Relaxed point defects in Si3Be4C5 (I-4m2)

Each is one defect in a periodic cell, named by the atoms that it adds and removes. Nearby atoms may have rearranged, and its site needn't be the most stable one. Unless it was free, the lattice is the bulk crystal's, which may come from another functional.

One interstitial H atom (Be40C50HSi30, charge +1), loosely relaxed in r2SCAN:
121
Lattice="9.1686 -3.0562 0 -3.0562 -9.1686 0 1.5281 1.5281 -10.9628" pbc="T T T"
Si 1.529 -7.644 -10.955
Si 4.58 -7.645 -10.957
Si 1.529 -4.593 -10.955
Si 7.631 -4.582 -10.953
Si 7.64 -1.532 -10.956
Si 1.53 1.518 -10.96
Si 7.628 -7.652 -10.948
Si 4.596 -4.597 -10.946
Si 4.596 -1.533 -10.947
C 4.583 -9.173 -9.864
C 7.632 -9.18 -9.867
C 1.527 -6.116 -9.863
C 4.588 -6.121 -9.859
C 7.637 -6.115 -9.87
C 1.532 -3.062 -9.873
C 4.586 -3.065 -9.861
C 7.64 -3.058 -9.86
C 1.532 -0.009 -9.869
C 4.588 -0.003 -9.864
Si 3.057 -9.172 -8.773
Si 6.109 -9.178 -8.775
Si -0.006 -6.121 -8.787
Si 3.058 -6.119 -8.776
Si 6.114 -6.12 -8.774
Si 0 -3.061 -8.8
Si 3.057 -3.06 -8.777
Si 6.113 -3.058 -8.772
Si 9.171 -3.06 -8.781
Si 3.06 -0.004 -8.779
C 6.114 -10.703 -7.623
C 0.001 -7.641 -7.627
C 3.056 -7.641 -7.622
C 6.113 -7.648 -7.625
C 0 -4.588 -7.641
C 3.057 -4.589 -7.628
C 6.112 -4.59 -7.625
C 9.169 -4.591 -7.636
C 3.055 -1.531 -7.627
C 6.112 -1.531 -7.623
Be 1.529 -7.65 -6.69
Be -1.526 -7.65 -6.691
Be 4.585 -7.646 -6.687
Be 7.642 -7.647 -6.703
Be 1.528 -4.589 -6.704
Be 4.584 -4.586 -6.689
Be 7.64 -4.579 -6.697
Be 1.527 -1.523 -6.698
Be 4.583 -1.529 -6.689
Be 7.639 -1.531 -6.687
Be 6.112 -9.171 -6.452
Be 0.001 -6.116 -6.475
Be 3.059 -6.115 -6.453
Be 6.111 -6.115 -6.456
Be 0 -3.063 -6.529
Be 3.055 -3.057 -6.458
Be 6.108 -3.057 -6.45
Be 9.166 -3.053 -6.454
Be 3.058 -0.002 -6.452
Be 3.058 -9.172 -6.449
C 1.527 -9.162 -5.475
C 4.586 -9.175 -5.475
C -1.52 -6.104 -5.469
C 1.522 -6.1 -5.47
C 4.587 -6.118 -5.471
C 7.649 -6.121 -5.484
C 1.519 -3.06 -5.485
C 4.578 -3.057 -5.473
C 7.638 -3.064 -5.479
C 1.529 0.002 -5.478
Be 4.579 -10.707 -4.506
Be 4.575 -7.653 -4.507
Be -1.535 -7.64 -4.504
Be 1.537 -7.635 -4.504
Be 7.581 -7.644 -4.524
Be 1.591 -4.582 -4.526
Be 4.591 -4.586 -4.509
Be 7.613 -4.581 -4.51
Be 0.001 -3.002 -4.462
Be 1.558 -1.517 -4.509
Be 4.589 -1.521 -4.507
Be 0.008 -9.15 -4.271
Be 3.056 -9.173 -4.266
Be 6.096 -9.184 -4.265
Be 0.001 -6.101 -4.326
Be 3.071 -6.12 -4.264
Be 6.095 -6.115 -4.261
Be 6.106 -3.055 -4.267
Be 9.166 -3.066 -4.276
Be 3.076 -3.047 -4.263
C 6.111 -10.71 -3.329
C 6.102 -7.652 -3.327
C -0.001 -7.598 -3.327
C 3.053 -7.643 -3.329
C 3.065 -4.587 -3.328
C 6.112 -4.588 -3.331
C -0.001 -4.534 -3.253
C 0.001 -1.556 -3.336
C 3.06 -1.518 -3.331
C 6.112 -1.532 -3.33
H -0.002 -3.431 -3.01
Si 4.581 -10.705 -2.18
Si 4.566 -7.65 -2.173
Si -1.534 -7.647 -2.178
Si 1.53 -7.646 -2.176
Si 4.599 -4.583 -2.173
Si 7.629 -4.582 -2.176
Si 1.546 -1.527 -2.178
Si 4.592 -1.526 -2.178
Si 7.56 -7.675 -2.13
Si 1.609 -4.615 -2.131
C -1.525 -9.175 -1.094
C 1.524 -9.171 -1.091
C 4.581 -9.179 -1.089
C -1.539 -6.133 -1.077
C 1.539 -6.129 -1.077
C 4.584 -6.117 -1.097
C 7.631 -6.121 -1.091
C 1.541 -3.063 -1.09
C 4.586 -3.055 -1.092
C 7.641 -3.062 -1.09
Si 0.002 -3.064 0.001

One interstitial H atom (Be40C50HSi30, charge -1), loosely relaxed in r2SCAN:
121
Lattice="9.1686 -3.0562 0 -3.0562 -9.1686 0 1.5281 1.5281 -10.9628" pbc="T T T"
Si 7.697 -4.574 -10.921
Si 1.469 -1.522 -10.923
C 4.591 -9.155 -9.876
C 7.64 -9.164 -9.879
C 1.521 -6.117 -9.873
C 4.576 -6.103 -9.872
C 7.595 -6.144 -9.878
H 9.167 -4.578 -9.854
C 1.568 -3.093 -9.876
C 4.581 -3.051 -9.872
C 7.6 -3.006 -9.874
C 1.573 0.044 -9.875
C 4.593 0.001 -9.869
Si 3.066 -9.163 -8.787
Si 6.118 -9.18 -8.782
Si -0.007 -6.088 -8.781
Si 3.05 -6.107 -8.787
Si 6.105 -6.118 -8.785
Si 3.059 -3.06 -8.787
Si 9.171 -3.138 -8.84
Si -0.003 -2.96 -8.842
Si 6.106 -3.039 -8.789
Si 3.065 0.018 -8.785
C 6.113 -10.702 -7.642
C 0.006 -7.627 -7.63
C 3.056 -7.635 -7.635
C 6.106 -7.641 -7.63
C 0 -4.567 -7.642
C 3.06 -4.585 -7.629
C 6.111 -4.577 -7.637
C 9.17 -4.579 -7.576
C 3.057 -1.522 -7.636
C 6.108 -1.516 -7.63
Be -1.531 -7.633 -6.705
Be 1.529 -7.629 -6.692
Be 4.583 -7.638 -6.691
Be 7.643 -7.634 -6.705
Be 1.523 -4.576 -6.702
Be 4.586 -4.58 -6.692
Be 7.638 -4.578 -6.682
Be 1.529 -1.521 -6.681
Be 4.58 -1.52 -6.693
Be 7.644 -1.523 -6.704
Be 3.052 -9.166 -6.459
Be 6.111 -9.169 -6.465
Be 0 -6.099 -6.464
Be 3.058 -6.103 -6.457
Be 6.113 -6.112 -6.46
Be 0 -3.054 -6.482
Be 3.053 -3.052 -6.46
Be 6.112 -3.047 -6.462
Be 9.169 -3.046 -6.482
Be 3.053 0.013 -6.461
C 1.525 -9.161 -5.484
C 4.579 -9.163 -5.485
C 7.639 -9.163 -5.486
C 1.53 -6.107 -5.485
C 4.584 -6.107 -5.484
C 7.636 -6.108 -5.484
C 1.531 -3.053 -5.483
C 4.582 -3.049 -5.488
C 7.635 -3.047 -5.485
C 1.53 0.01 -5.484
Be 4.58 -10.692 -4.52
Be -1.527 -7.633 -4.52
Be 1.529 -7.634 -4.514
Be 4.585 -7.638 -4.51
Be 7.639 -7.635 -4.521
Be 1.53 -4.58 -4.513
Be 4.584 -4.577 -4.509
Be 7.64 -4.578 -4.516
Be 1.526 -1.52 -4.512
Be 4.58 -1.522 -4.515
Be -0.002 -9.16 -4.278
Be 3.056 -9.163 -4.276
Be 6.11 -9.164 -4.281
Be 0.003 -6.106 -4.28
Be 3.057 -6.106 -4.273
Be 6.112 -6.107 -4.276
Be 0 -3.051 -4.285
Be 3.054 -3.052 -4.275
Be 6.109 -3.049 -4.28
Be 9.17 -3.048 -4.287
C 6.111 -10.691 -3.341
C 0.002 -7.633 -3.339
C 3.058 -7.636 -3.338
C 6.109 -7.639 -3.342
C 0.003 -4.581 -3.344
C 3.058 -4.579 -3.334
C 6.108 -4.575 -3.342
C 0.001 -1.519 -3.345
C 3.053 -1.521 -3.339
C 6.108 -1.522 -3.339
Si 4.582 -10.69 -2.191
Si -1.527 -7.637 -2.191
Si 1.532 -7.631 -2.19
Si 4.59 -7.628 -2.182
Si 7.641 -7.633 -2.196
Si 1.524 -4.571 -2.182
Si 4.588 -4.584 -2.179
Si 7.64 -4.577 -2.194
Si 1.521 -1.528 -2.181
Si 4.579 -1.523 -2.19
C -1.522 -9.16 -1.104
C 1.528 -9.161 -1.104
C 4.579 -9.164 -1.105
C -1.527 -6.109 -1.102
C 1.534 -6.108 -1.103
C 4.604 -6.108 -1.09
C 7.639 -6.106 -1.149
C 1.507 -3.05 -1.089
C 4.575 -3.045 -1.105
C 7.639 -3.047 -1.101
Si -3.047 -9.159 -0.006
Si 0.003 -9.17 -0.003
Si 3.055 -9.159 -0.004
Si 6.104 -9.168 -0.006
Si 0.009 -6.118 -0.004
Si 3.069 -6.105 -0.008
Si 3.044 -3.051 -0.006
Si 6.101 -3.042 -0.007
